Relaxed structures from a DFT study of interstitial F at the metastable form of the coincidence interface of RuAl(110) with O-terminated α-quartz SiO2(0001)

They can include metastable forms and reference structures, such as a clean host or a free molecule. Learned potentials proposed many of the starting structures, and made any amorphous part.

A periodic cell (Al66FO72Ru66Si30), relaxed in r2SCAN with the first 38 atoms held:
235
Lattice="0 8.4365 0 -14.9137 0 0 -0.3775 -0.368 24.6038" pbc="T T T"
Si -12.149 1.539 21.187
Si -7.109 1.477 21.15
Si -4.589 5.694 21.161
Si -9.642 5.775 21.164
Si -2.191 1.655 21.312
Si -14.53 5.957 21.252
O -5.841 2.028 22.003
O -3.254 6.054 22.018
O -13.243 0.809 22.143
O -10.845 1.827 22.109
O -10.687 4.999 22.146
O -5.65 5.104 22.238
O -13.221 6.101 22.187
O -8.434 6.204 22.179
O -8.008 0.705 22.294
O -0.905 1.721 22.322
O -3.345 1.263 22.426
O -0.666 5.483 22.448
Al -5.066 1.272 23.49
Al -14.29 1.354 23.508
Al -2.251 5.518 23.451
Ru -9.938 3.483 23.61
Ru -6.444 3.463 23.625
Al -11.145 5.762 23.739
Ru -9.379 7.643 23.668
Ru -12.75 7.711 23.694
Ru -3.587 7.673 23.72
Al -10.987 1.09 23.755
Al -8.199 1.656 23.828
Ru -0.695 3.489 23.822
Al -8.128 5.328 23.751
Al -14.022 5.457 23.793
Ru -6.732 7.784 23.785
Al -2.129 1.328 23.922
Ru -3.637 3.45 23.909
Al -5.231 5.747 23.873
Ru -0.716 7.587 23.914
Ru -12.616 3.34 23.998
Ru -6.24 1.721 1.111
Ru -12.247 1.822 1.059
Ru -3.239 5.914 1.117
Ru -9.244 5.963 1.141
Ru -9.26 1.733 1.187
Ru -0.245 1.708 1.208
Ru -3.336 1.764 1.192
Al -7.763 3.847 1.167
Ru -12.217 5.933 1.182
Ru -6.299 5.97 1.184
Ru -0.342 6.013 1.15
Al -10.741 8.056 1.159
Al -4.754 8.059 1.205
Al -1.743 3.823 1.298
Al -13.816 3.899 1.329
Al -10.636 3.88 1.316
Al -4.844 3.871 1.257
Al -13.654 8.068 1.263
Al -7.78 8.073 1.26
Al -1.856 8.11 1.283
Al -13.687 1.739 3.323
Al -7.734 1.724 3.295
Al -1.8 1.735 3.308
Al -10.763 1.752 3.302
Al -4.808 1.75 3.317
Ru -9.218 3.836 3.343
Ru -3.287 3.842 3.324
Ru -12.23 3.856 3.34
Ru -6.298 3.862 3.309
Al -13.732 5.966 3.304
Al -10.721 5.952 3.305
Al -7.796 5.981 3.297
Al -4.748 5.954 3.265
Al -1.797 5.964 3.307
Ru -12.213 8.066 3.306
Ru -9.272 8.082 3.306
Ru -6.258 8.063 3.314
Ru -3.297 8.074 3.318
Ru -0.292 8.074 3.328
Ru -0.309 3.843 3.378
Ru -12.235 1.731 5.443
Ru -3.294 1.744 5.428
Ru -0.296 1.741 5.427
Ru -9.255 1.758 5.433
Ru -6.262 1.756 5.447
Al -10.766 3.848 5.437
Al -4.773 3.855 5.395
Ru -9.256 5.944 5.437
Ru -12.235 5.959 5.42
Ru -6.264 5.961 5.372
Ru -3.271 5.963 5.403
Ru -0.31 5.953 5.417
Al -13.726 8.063 5.438
Al -10.746 8.067 5.417
Al -7.775 8.076 5.404
Al -4.758 8.076 5.406
Al -1.794 8.075 5.424
Al -13.7 3.848 5.463
Al -1.813 3.846 5.461
Al -7.744 3.852 5.454
Al -4.767 5.975 7.418
Al -10.766 1.747 7.543
Al -7.738 1.738 7.523
Al -1.804 1.752 7.499
Ru -3.338 3.848 7.538
Ru -0.294 3.847 7.53
Al -13.738 5.957 7.509
Al -10.758 5.95 7.528
Al -7.706 5.978 7.465
Ru -9.296 8.058 7.524
Ru -6.217 8.088 7.476
Ru -3.271 8.082 7.534
Ru -0.333 8.055 7.537
Al -13.745 1.734 7.555
Al -4.759 1.748 7.602
Ru -9.22 3.85 7.573
Ru -12.224 3.852 7.607
Ru -6.245 3.852 7.579
Al -1.816 5.956 7.56
Ru -12.24 8.061 7.552
Al -7.744 8.075 9.351
Al -1.83 3.958 9.474
Al -13.743 8.071 9.539
Ru -7.747 3.962 9.647
Ru -6.112 6.028 9.633
Ru -0.275 5.961 9.635
Al -1.833 8.005 9.642
Al -4.709 8.168 9.613
Ru -9.274 1.701 9.672
Al -13.757 3.786 9.652
Al -10.594 3.824 9.654
Al -4.826 3.801 9.723
Ru -9.182 5.99 9.708
Ru -3.419 5.961 9.708
Al -10.883 8.053 9.682
Ru -12.263 1.74 9.801
Ru -6.291 1.727 9.795
Ru -3.171 1.79 9.814
Ru -0.407 1.751 9.773
Ru -12.324 5.922 9.779
Ru -6.846 8.244 11.54
Ru -10.636 5.82 11.589
Ru -9.149 8.027 11.583
Al -7.814 2.496 11.677
Ru -11.999 3.729 11.697
Al -13.923 1.256 11.831
Al -4.64 1.621 11.83
Ru -10.727 1.739 11.784
Al -1.381 2.681 11.833
Al -2.074 5.783 11.818
Al -7.116 5.647 11.877
F -0.204 5.638 11.998
Al -13.395 6.295 12.191
O -2.224 4.103 12.72
O -14.422 8.102 12.741
O -4.982 0.141 12.778
O -7.32 4.148 12.803
O -14.772 2.492 13.036
O -10.264 0.295 13.128
O -8.954 2.425 13.087
O -4.47 2.763 13.13
O -13.208 4.651 13.108
O -11.937 6.755 13.13
O -2.001 7 13.057
O -6.692 6.729 13.254
Si -3.414 3.697 13.841
Si -0.82 7.8 13.765
Si -13.927 3.533 14.023
Si -8.333 3.611 13.983
Si -5.84 7.908 13.982
Si -11.155 7.778 14.083
O -1.524 0.685 14.407
O -4.128 5.006 14.437
O -9.413 4.681 14.515
O -6.851 0.556 14.64
O -12.24 0.221 14.887
O -12.828 2.747 14.916
O -2.626 2.966 15.048
O -14.905 4.36 15.001
O -15.026 6.989 14.983
O -10.151 7.091 15.146
O -7.465 3.074 15.231
O -4.923 7.354 15.186
Si -2.001 1.613 15.647
Si -4.433 5.921 15.732
Si -12.226 1.538 15.809
Si -7.016 1.636 15.822
Si -9.568 5.724 15.756
Si -14.612 5.709 15.851
O -10.715 1.83 16.313
O -13.056 5.827 16.273
O -8.118 5.942 16.419
O -0.689 1.977 16.508
O -3.095 0.951 16.642
O -5.608 1.832 16.578
O -3.065 6.132 16.553
O -5.569 5.274 16.694
O -8.176 1.134 16.823
O -10.598 5.167 16.875
O -13.156 1.252 17.096
O -0.555 5.609 17.203
Si -4.436 1.234 17.506
Si -9.634 1.402 17.454
Si -12.053 5.493 17.503
Si -6.979 5.475 17.472
Si -14.64 1.462 17.685
Si -2.073 5.655 17.721
O -4.893 -0.158 18.175
O -10.056 0.02 18.175
O -7.397 4.093 18.207
O -2.478 4.185 18.228
O -0.296 0.073 18.272
O -12.587 4.19 18.297
O -9.558 2.61 18.524
O -11.994 6.739 18.533
O -6.867 6.632 18.595
O -4.181 2.289 18.71
O -14.595 2.564 18.863
O -2.113 6.699 18.954
Si -8.497 3.564 19.282
Si -5.915 7.723 19.297
Si -11.045 7.819 19.281
Si -3.415 3.537 19.362
Si -13.555 3.642 19.468
Si -1.144 7.87 19.483
O -6.786 0.491 19.915
O -11.919 0.579 19.909
O -4.423 4.646 19.938
O -9.245 4.834 19.919
O -14.419 4.847 20.102
O -2.083 0.54 20.175
O -7.832 2.755 20.495
O -10.242 7.116 20.487
O -5.097 7.077 20.514
O -12.7 2.959 20.642
O -2.495 3.063 20.613
O -15.03 7.331 20.601

A periodic cell (Al66FO72Ru66Si30), relaxed in r2SCAN with the first 38 atoms held:
235
Lattice="0 8.4365 0 -14.9137 0 0 -0.3775 -0.368 24.6038" pbc="T T T"
Si -12.149 1.539 21.187
Si -7.109 1.477 21.15
Si -4.589 5.694 21.161
Si -9.642 5.775 21.164
Si -2.191 1.655 21.312
Si -14.53 5.957 21.252
O -5.841 2.028 22.003
O -3.254 6.054 22.018
O -13.243 0.809 22.143
O -10.845 1.827 22.109
O -10.687 4.999 22.146
O -5.65 5.104 22.238
O -13.221 6.101 22.187
O -8.434 6.204 22.179
O -8.008 0.705 22.294
O -0.905 1.721 22.322
O -3.345 1.263 22.426
O -0.666 5.483 22.448
Al -5.066 1.272 23.49
Al -14.29 1.354 23.508
Al -2.251 5.518 23.451
Ru -9.938 3.483 23.61
Ru -6.444 3.463 23.625
Al -11.145 5.762 23.739
Ru -9.379 7.643 23.668
Ru -12.75 7.711 23.694
Ru -3.587 7.673 23.72
Al -10.987 1.09 23.755
Al -8.199 1.656 23.828
Ru -0.695 3.489 23.822
Al -8.128 5.328 23.751
Al -14.022 5.457 23.793
Ru -6.732 7.784 23.785
Al -2.129 1.328 23.922
Ru -3.637 3.45 23.909
Al -5.231 5.747 23.873
Ru -0.716 7.587 23.914
Ru -12.616 3.34 23.998
Ru -6.241 1.722 1.112
Ru -12.247 1.822 1.058
Ru -3.241 5.916 1.118
Ru -9.243 5.965 1.141
Ru -0.345 6.014 1.148
Ru -9.26 1.734 1.188
Ru -0.245 1.71 1.207
Ru -3.337 1.766 1.193
Al -7.763 3.849 1.17
Ru -12.217 5.933 1.181
Ru -6.298 5.972 1.184
Al -10.741 8.057 1.159
Al -4.754 8.061 1.204
Al -1.743 3.824 1.299
Al -13.817 3.9 1.33
Al -10.636 3.882 1.316
Al -4.845 3.872 1.258
Al -13.657 8.069 1.263
Al -7.778 8.074 1.261
Al -1.858 8.112 1.285
Al -13.69 1.743 3.326
Al -7.731 1.728 3.298
Al -1.797 1.737 3.305
Al -10.767 1.755 3.301
Al -4.812 1.754 3.319
Ru -9.222 3.838 3.347
Ru -3.288 3.844 3.326
Ru -12.23 3.861 3.343
Ru -6.298 3.864 3.312
Al -13.739 5.969 3.301
Al -10.718 5.957 3.297
Al -7.792 5.982 3.297
Al -4.75 5.954 3.268
Al -1.805 5.968 3.306
Ru -12.215 8.068 3.305
Ru -9.271 8.087 3.306
Ru -6.256 8.065 3.317
Ru -3.305 8.077 3.321
Ru -0.294 8.075 3.327
Ru -0.31 3.848 3.378
Ru -12.234 1.74 5.445
Ru -3.295 1.747 5.421
Ru -0.298 1.747 5.421
Ru -9.259 1.764 5.431
Al -4.772 3.857 5.401
Ru -12.233 5.965 5.403
Ru -9.255 5.956 5.43
Ru -6.261 5.965 5.383
Ru -3.28 5.968 5.415
Ru -0.324 5.96 5.412
Al -13.726 8.07 5.437
Al -10.754 8.075 5.416
Al -7.772 8.084 5.407
Al -4.764 8.081 5.424
Al -1.798 8.079 5.419
Ru -6.265 1.757 5.454
Al -13.703 3.853 5.467
Al -10.767 3.855 5.451
Al -7.746 3.857 5.451
Al -1.813 3.852 5.465
Al -13.765 5.971 7.447
Al -4.782 5.982 7.447
Al -13.747 1.741 7.549
Al -10.763 1.765 7.549
Al -7.758 1.756 7.526
Al -1.805 1.767 7.481
Ru -3.328 3.862 7.541
Al -10.764 5.954 7.504
Al -7.699 5.987 7.462
Ru -9.302 8.068 7.513
Ru -6.232 8.093 7.501
Ru -3.259 8.08 7.538
Ru -0.343 8.068 7.542
Al -4.748 1.753 7.594
Ru -6.248 3.848 7.567
Ru -12.236 3.864 7.622
Ru -9.212 3.871 7.58
Ru -0.291 3.855 7.55
Al -1.806 5.961 7.58
Ru -12.243 8.062 7.558
Al -7.792 8.182 9.374
Al -1.805 3.983 9.491
Al -13.771 8.108 9.525
Ru -9.22 6.034 9.639
Al -4.672 8.225 9.582
Ru -9.287 1.74 9.691
Al -13.797 3.77 9.695
Al -10.594 3.846 9.666
Al -4.814 3.789 9.691
Ru -7.719 4.042 9.666
Ru -12.361 5.928 9.678
Ru -3.454 5.963 9.679
Ru -6.145 6.065 9.741
Al -1.808 7.972 9.666
Al -10.859 8.091 9.692
Ru -12.278 1.74 9.784
Ru -0.432 1.738 9.779
Ru -6.3 1.76 9.775
Ru -3.128 1.796 9.785
Ru -0.208 5.956 9.816
Ru -6.535 7.933 11.415
Ru -10.779 5.882 11.491
Ru -9.12 8.073 11.531
Al -7.793 2.531 11.659
Ru -12.029 3.753 11.676
Al -1.887 5.737 11.689
Al -13.855 1.255 11.84
Al -4.693 1.685 11.761
Ru -10.788 1.766 11.807
Al -1.245 2.727 11.845
Al -7.334 5.575 12.059
Al -13.505 6.364 12.081
O -2.127 4.097 12.697
O -5.036 0.222 12.764
F -8.905 6.075 12.757
O -14.369 8.102 12.766
O -7.291 4.02 12.904
O -4.405 2.812 13.046
O -13.498 4.723 12.95
O -10.306 0.249 13.076
O -8.957 2.339 13.053
O -14.746 2.446 13.083
O -12.017 6.747 13.071
O -1.739 6.774 13.067
O -6.491 6.645 13.24
Si -3.341 3.702 13.797
Si -0.729 7.751 13.802
Si -8.364 3.473 14.039
Si -13.934 3.572 14.005
Si -11.2 7.739 14.043
Si -5.776 7.876 13.995
O -1.568 0.582 14.38
O -4.041 4.994 14.439
O -6.857 0.429 14.678
O -9.477 4.449 14.671
O -12.752 2.821 14.846
O -12.224 0.246 14.858
O -2.588 2.906 14.986
O -14.869 4.358 15.057
O -14.932 7.029 15.069
O -10.221 6.964 15.071
O -4.783 7.373 15.156
O -7.469 2.937 15.26
Si -1.984 1.558 15.611
Si -4.365 5.918 15.719
Si -12.183 1.586 15.753
Si -9.581 5.653 15.756
Si -7.006 1.52 15.857
Si -14.555 5.71 15.897
O -10.666 1.832 16.273
O -12.992 5.801 16.292
O -8.102 5.938 16.345
O -0.651 1.919 16.438
O -5.588 1.753 16.577
O -5.551 5.307 16.649
O -3.011 6.113 16.566
O -3.059 0.941 16.652
O -8.159 1.033 16.87
O -13.116 1.32 17.047
O -10.544 5.198 16.977
O -0.498 5.609 17.248
Si -9.624 1.383 17.449
Si -6.97 5.497 17.422
Si -4.399 1.214 17.518
Si -14.604 1.47 17.645
Si -12.022 5.489 17.552
Si -2.025 5.656 17.744
O -4.839 -0.167 18.213
O -10.099 0.014 18.16
O -7.392 4.126 18.184
O -15.149 0.084 18.271
O -12.558 4.182 18.33
O -2.435 4.19 18.256
O -9.527 2.604 18.503
O -6.86 6.663 18.539
O -12.028 6.736 18.582
O -4.164 2.306 18.691
O -14.596 2.584 18.814
O -2.08 6.722 18.954
Si -8.48 3.574 19.264
Si -5.912 7.724 19.293
Si -11.057 7.818 19.291
Si -3.402 3.545 19.365
Si -13.564 3.64 19.469
Si -1.105 7.891 19.476
O -6.784 0.49 19.913
O -11.921 0.588 19.908
O -4.416 4.655 19.929
O -9.24 4.829 19.921
O -14.43 4.845 20.102
O -2.053 0.562 20.156
O -7.809 2.76 20.475
O -10.235 7.122 20.488
O -5.124 7.066 20.522
O -2.507 3.068 20.631
O -15.012 7.34 20.606
O -12.731 2.95 20.655

A periodic cell (Al66FO72Ru66Si30, net moment 1.7 μB), relaxed in r2SCAN with the first 38 atoms held:
235
Lattice="0 8.4365 0 -14.9137 0 0 -0.3775 -0.368 24.6038" pbc="T T T"
Si -12.149 1.539 21.187
Si -7.109 1.477 21.15
Si -4.589 5.694 21.161
Si -9.642 5.775 21.164
Si -2.191 1.655 21.312
Si -14.53 5.957 21.252
O -5.841 2.028 22.003
O -3.254 6.054 22.018
O -13.243 0.809 22.143
O -10.845 1.827 22.109
O -10.687 4.999 22.146
O -5.65 5.104 22.238
O -13.221 6.101 22.187
O -8.434 6.204 22.179
O -8.008 0.705 22.294
O -0.905 1.721 22.322
O -3.345 1.263 22.426
O -0.666 5.483 22.448
Al -5.066 1.272 23.49
Al -14.29 1.354 23.508
Al -2.251 5.518 23.451
Ru -9.938 3.483 23.61
Ru -6.444 3.463 23.625
Al -11.145 5.762 23.739
Ru -9.379 7.643 23.668
Ru -12.75 7.711 23.694
Ru -3.587 7.673 23.72
Al -10.987 1.09 23.755
Al -8.199 1.656 23.828
Ru -0.695 3.489 23.822
Al -8.128 5.328 23.751
Al -14.022 5.457 23.793
Ru -6.732 7.784 23.785
Al -2.129 1.328 23.922
Ru -3.637 3.45 23.909
Al -5.231 5.747 23.873
Ru -0.716 7.587 23.914
Ru -12.616 3.34 23.998
Ru -6.237 1.717 1.11
Ru -12.247 1.823 1.057
Ru -3.237 5.91 1.116
Ru -9.243 5.96 1.142
Ru -9.256 1.728 1.187
Ru -0.247 1.703 1.208
Ru -3.337 1.762 1.19
Al -7.759 3.845 1.167
Ru -12.214 5.908 1.169
Ru -6.297 5.968 1.184
Ru -0.341 6.01 1.151
Al -10.738 8.052 1.157
Al -4.751 8.055 1.205
Al -1.739 3.819 1.302
Al -13.833 3.89 1.34
Al -10.619 3.87 1.321
Al -4.845 3.869 1.259
Al -13.652 8.062 1.26
Al -7.778 8.068 1.261
Al -1.856 8.106 1.284
Al -13.684 1.735 3.325
Al -10.759 1.747 3.304
Al -7.728 1.717 3.295
Al -4.805 1.747 3.317
Al -1.798 1.729 3.307
Ru -9.209 3.831 3.347
Ru -3.283 3.838 3.323
Ru -12.226 3.851 3.334
Ru -6.296 3.858 3.313
Al -10.719 5.947 3.305
Al -4.745 5.949 3.265
Al -13.727 5.96 3.304
Al -7.792 5.978 3.297
Al -1.794 5.961 3.309
Ru -12.211 8.06 3.299
Ru -9.269 8.077 3.306
Ru -6.252 8.058 3.314
Ru -3.294 8.069 3.319
Ru -0.287 8.068 3.328
Ru -0.309 3.838 3.386
Ru -12.229 1.725 5.445
Ru -3.288 1.737 5.427
Ru -0.291 1.734 5.426
Ru -9.249 1.753 5.43
Ru -6.257 1.75 5.447
Al -10.759 3.841 5.437
Al -4.764 3.848 5.392
Ru -9.252 5.939 5.436
Ru -0.301 5.946 5.418
Ru -12.229 5.951 5.424
Ru -6.26 5.953 5.375
Ru -3.268 5.959 5.404
Al -13.717 8.056 5.436
Al -10.748 8.061 5.411
Al -7.767 8.07 5.402
Al -4.755 8.071 5.409
Al -1.786 8.067 5.424
Al -13.687 3.84 5.464
Al -7.743 3.846 5.463
Al -1.811 3.841 5.463
Al -4.763 5.971 7.424
Al -10.76 1.736 7.546
Al -7.737 1.731 7.521
Al -1.797 1.743 7.5
Ru -3.332 3.841 7.536
Ru -0.286 3.84 7.524
Al -13.724 5.943 7.519
Al -10.752 5.944 7.535
Al -7.701 5.975 7.468
Ru -12.235 8.049 7.549
Ru -0.324 8.045 7.538
Ru -9.289 8.055 7.508
Ru -6.212 8.084 7.482
Ru -3.263 8.075 7.532
Al -13.738 1.722 7.552
Al -4.747 1.738 7.602
Ru -12.206 3.838 7.606
Ru -9.22 3.847 7.595
Ru -6.233 3.844 7.574
Al -1.807 5.948 7.556
Al -7.752 8.065 9.351
Al -1.823 3.95 9.471
Al -13.736 8.059 9.547
Al -13.744 3.773 9.63
Ru -7.7 3.94 9.629
Ru -0.269 5.947 9.636
Ru -6.116 6.021 9.65
Al -1.821 7.999 9.641
Al -4.693 8.16 9.616
Ru -9.264 1.702 9.672
Al -10.6 3.824 9.71
Al -4.797 3.798 9.733
Ru -9.178 5.974 9.69
Ru -3.403 5.958 9.697
Al -10.852 8.037 9.659
Ru -12.259 1.699 9.79
Ru -6.276 1.725 9.792
Ru -0.401 1.747 9.769
Ru -3.157 1.782 9.825
Ru -12.306 5.919 9.8
Ru -6.819 8.247 11.534
Ru -10.638 5.864 11.626
Ru -9.136 8.009 11.58
Al -7.833 2.446 11.688
Ru -12.095 3.643 11.675
Al -13.944 1.265 11.843
Al -4.628 1.615 11.839
Ru -10.724 1.742 11.78
Al -1.419 2.671 11.832
Al -2.096 5.783 11.828
Al -7.259 5.701 11.872
F -0.222 5.644 11.995
Al -13.404 6.272 12.194
O -2.249 4.105 12.722
O -14.449 8.117 12.745
O -4.991 0.135 12.785
O -7.388 4.158 12.752
O -14.824 2.494 13.046
O -10.291 0.27 13.111
O -8.951 2.387 13.122
O -4.489 2.76 13.14
O -13.23 4.634 13.101
O -2.016 6.997 13.067
O -11.981 6.75 13.172
O -6.722 6.728 13.268
Si -3.434 3.699 13.847
Si -0.837 7.807 13.771
Si -13.964 3.532 14.023
Si -8.344 3.611 13.976
Si -5.86 7.903 13.988
Si -11.179 7.781 14.096
O -1.551 0.689 14.412
O -4.146 5.01 14.44
O -9.428 4.675 14.517
O -6.856 0.569 14.639
O -12.248 0.237 14.901
O -12.869 2.751 14.927
O -14.931 4.379 14.994
O -15.042 7.007 14.996
O -2.644 2.972 15.054
O -10.164 7.09 15.149
O -7.44 3.1 15.211
O -4.943 7.354 15.194
Si -2.019 1.618 15.652
Si -4.447 5.923 15.737
Si -12.249 1.553 15.821
Si -7.022 1.655 15.814
Si -9.581 5.722 15.756
Si -14.628 5.72 15.854
O -10.741 1.858 16.326
O -13.07 5.831 16.277
O -8.132 5.94 16.421
O -0.707 1.983 16.513
O -3.111 0.954 16.647
O -5.623 1.838 16.59
O -3.078 6.134 16.557
O -5.58 5.273 16.701
O -8.2 1.165 16.801
O -10.612 5.163 16.874
O -13.174 1.253 17.107
O -0.567 5.611 17.208
Si -4.451 1.234 17.512
Si -9.651 1.414 17.452
Si -12.066 5.491 17.503
Si -6.992 5.474 17.473
Si -14.659 1.463 17.69
Si -2.086 5.653 17.723
O -4.906 -0.162 18.174
O -10.066 0.023 18.163
O -7.409 4.088 18.204
O -2.489 4.181 18.224
O -0.316 0.071 18.27
O -12.601 4.187 18.295
O -9.569 2.606 18.539
O -11.999 6.735 18.537
O -6.879 6.628 18.599
O -4.191 2.284 18.72
O -14.609 2.56 18.874
O -2.125 6.692 18.962
Si -8.502 3.561 19.285
Si -5.924 7.719 19.299
Si -11.046 7.818 19.277
Si -3.421 3.533 19.363
Si -13.564 3.638 19.47
Si -1.155 7.864 19.485
O -6.792 0.489 19.916
O -11.917 0.579 19.91
O -4.426 4.644 19.94
O -9.247 4.833 19.921
O -14.423 4.846 20.105
O -2.089 0.535 20.18
O -7.829 2.756 20.497
O -10.238 7.117 20.481
O -5.102 7.075 20.513
O -12.704 2.958 20.643
O -2.496 3.062 20.612
O -15.033 7.329 20.598

A slab (Al66FO72Ru66Si30, net moment 6.8 μB), relaxed in r2SCAN with the first 38 atoms held:
235
Lattice="0 8.4365 0 -14.9137 0 0 0 0 36.83" pbc="T T F"
Si -7.109 1.477 15.143
Si -12.149 1.539 15.18
Si -4.589 5.694 15.153
Si -9.642 5.775 15.157
Si -14.53 5.957 15.245
Si -2.191 1.655 15.305
O -5.841 2.028 15.995
O -3.254 6.054 16.011
O -13.243 0.809 16.136
O -10.845 1.827 16.102
O -10.687 4.999 16.139
O -5.65 5.104 16.231
O -13.221 6.101 16.18
O -8.434 6.204 16.172
O -8.008 0.705 16.287
O -0.905 1.721 16.315
O -3.345 1.263 16.419
O -0.666 5.483 16.441
Al -2.251 5.518 17.443
Al -5.066 1.272 17.483
Al -14.29 1.354 17.501
Ru -9.938 3.483 17.603
Ru -6.444 3.463 17.618
Al -10.987 1.09 17.748
Al -8.128 5.328 17.744
Al -11.145 5.762 17.732
Ru -9.379 7.643 17.661
Ru -12.75 7.711 17.687
Ru -3.587 7.673 17.713
Al -8.199 1.656 17.82
Ru -0.695 3.489 17.815
Al -14.022 5.457 17.786
Ru -6.732 7.784 17.778
Al -2.129 1.328 17.915
Ru -3.637 3.45 17.902
Al -5.231 5.747 17.865
Ru -0.716 7.587 17.907
Ru -12.616 3.34 17.99
O -3.821 2.892 6.539
O -10.696 7.764 6.499
O -8.731 2.829 6.588
O -1.264 7.032 6.573
O -6.329 7.069 6.592
O -13.501 3.031 6.667
O -4.758 2.113 7.599
O -12.022 5.123 7.563
O -2.283 6.343 7.617
O -9.629 2.01 7.652
O -7.225 6.281 7.682
O -12.546 6.458 7.764
Si -13.149 3.914 7.931
Si -11.302 7.564 7.981
Si -8.737 3.277 8.14
Si -3.821 3.35 8.089
Si -6.302 7.539 8.137
Si -1.307 7.548 8.104
O -1.893 0.548 8.483
O -12.094 0.377 8.633
O -4.468 4.713 8.588
O -6.962 0.453 8.655
O -9.455 4.585 8.673
O -14.401 4.665 8.665
O -12.458 2.996 9.101
O -7.485 2.983 9.124
O -2.607 3.001 9.09
O -10.189 7.081 9.074
O -5.051 7.221 9.111
O -0.147 7.215 9.167
Si -12.057 1.57 9.707
Si -2.03 1.615 9.683
Si -4.547 5.823 9.748
Si -6.997 1.594 9.787
Si -14.495 5.815 9.769
Si -9.589 5.758 9.759
O -10.56 1.694 10.328
O -0.614 1.909 10.382
O -8.134 6.031 10.435
O -5.543 1.827 10.461
O -13.072 6.062 10.488
O -3.117 6.084 10.458
O -3.046 1.03 10.809
O -8.038 1.141 10.942
O -13.062 1.202 10.948
O -5.605 5.308 10.86
O -0.61 5.371 10.947
O -10.581 5.28 10.955
Si -9.539 1.323 11.506
Si -4.471 1.254 11.524
Si -7.061 5.506 11.522
Si -14.529 1.446 11.557
Si -12.03 5.562 11.597
Si -2.06 5.598 11.58
O -4.973 8.287 12.148
O -7.489 4.095 12.196
O -2.527 4.18 12.2
O -9.949 8.375 12.235
O -0.193 0.1 12.255
O -12.524 4.218 12.346
O -9.569 2.526 12.596
O -4.301 2.311 12.748
O -14.515 2.57 12.732
O -6.953 6.622 12.694
O -11.962 6.725 12.718
O -2.001 6.704 12.778
Si -8.538 3.542 13.297
Si -3.448 3.535 13.341
Si -5.948 7.715 13.303
Si -10.984 7.83 13.34
Si -13.545 3.64 13.443
Si -1.098 7.883 13.409
O -6.798 0.495 13.923
O -11.862 0.619 13.9
O -4.43 4.652 13.942
O -9.295 4.821 13.919
O -14.431 4.823 14.111
O -2.048 0.527 14.164
O -7.825 2.78 14.526
O -5.09 7.087 14.512
O -2.516 3.05 14.593
O -10.2 7.173 14.587
O -0.129 7.316 14.581
O -12.749 2.947 14.666
Ru -6.613 1.346 19.707
Ru -12.629 1.455 19.655
Ru -3.617 5.54 19.72
Ru -9.619 5.589 19.742
Ru -0.726 5.64 19.75
Al -11.114 7.683 19.75
Ru -0.626 1.334 19.804
Ru -9.633 1.36 19.782
Ru -3.715 1.393 19.79
Al -8.132 3.476 19.766
Ru -12.594 5.537 19.767
Ru -6.674 5.599 19.783
Al -5.128 7.684 19.805
Al -2.124 3.449 19.901
Al -14.215 3.522 19.939
Al -10.999 3.5 19.917
Al -5.222 3.5 19.859
Al -14.033 7.692 19.856
Al -8.158 7.697 19.857
Al -2.237 7.737 19.885
Al -8.107 1.348 21.878
Al -14.08 1.366 21.924
Al -11.14 1.379 21.885
Al -5.175 1.373 21.916
Al -2.177 1.356 21.904
Ru -12.61 3.482 21.936
Ru -9.585 3.464 21.942
Ru -6.666 3.482 21.921
Ru -3.666 3.469 21.938
Al -14.115 5.59 21.902
Al -11.097 5.575 21.901
Al -8.156 5.603 21.902
Al -5.132 5.575 21.876
Al -2.182 5.591 21.924
Ru -12.585 7.69 21.891
Ru -9.648 7.702 21.906
Ru -6.636 7.686 21.911
Ru -3.679 7.692 21.924
Ru -0.67 7.693 21.924
Ru -0.697 3.473 21.987
Ru -12.608 1.367 24.018
Ru -9.629 1.375 24
Ru -6.64 1.372 24.026
Ru -3.659 1.361 24.03
Ru -0.689 1.37 24.03
Al -11.123 3.477 24.039
Al -5.141 3.468 24.045
Ru -12.616 5.579 24.007
Ru -9.622 5.573 24.026
Ru -6.633 5.568 24.008
Ru -3.671 5.585 24.031
Ru -0.685 5.578 24.031
Al -14.083 7.693 24.011
Al -11.132 7.689 24.019
Al -8.142 7.691 24.004
Al -5.163 7.693 24.007
Al -2.165 7.689 24.019
Al -14.094 3.472 24.076
Al -8.122 3.473 24.067
Al -2.194 3.475 24.087
Al -14.119 1.372 26.123
Al -11.122 1.376 26.087
Al -8.13 1.352 26.073
Al -5.138 1.374 26.145
Al -14.11 5.577 26.119
Al -11.135 5.576 26.086
Al -8.088 5.592 26.104
Al -5.166 5.567 26.133
Ru -9.661 7.686 26.117
Ru -6.623 7.69 26.107
Ru -3.681 7.695 26.091
Ru -0.659 7.693 26.106
Al -2.18 1.375 26.17
Ru -12.588 3.475 26.179
Ru -9.573 3.484 26.209
Ru -6.66 3.465 26.206
Ru -3.678 3.465 26.193
Ru -0.695 3.472 26.188
Al -2.19 5.569 26.167
Ru -12.621 7.697 26.151
Al -2.198 7.685 28.013
Al -8.169 7.723 28.053
Ru -9.656 1.346 28.209
Ru -6.661 1.348 28.231
Al -14.109 3.474 28.224
Ru -9.657 5.626 28.203
Al -14.099 7.698 28.211
Al -5.089 7.663 28.189
Ru -12.59 1.394 28.264
Al -10.999 3.483 28.286
Al -5.215 3.482 28.315
Al -2.156 3.484 28.274
Ru -12.585 5.564 28.262
Ru -6.647 5.642 28.344
Ru -3.698 5.565 28.319
Al -11.223 7.701 28.273
Ru -0.674 1.326 28.392
Ru -3.685 1.386 28.424
Ru -8.085 3.488 28.416
Ru -0.66 5.621 28.361
Al -2.167 0.804 30.212
Al -5.274 0.94 30.235
Al -8.2 1.52 30.222
Al -2.204 6.067 30.161
Ru -6.98 7.551 30.151
Ru -9.544 7.691 30.242
Ru -11.066 1.287 30.268
Al -14.037 1.67 30.276
Ru -12.39 3.488 30.326
Al -14.043 5.292 30.266
Al -8.331 5.254 30.285
Ru -11.053 5.688 30.268
F -2.164 7.662 31.186
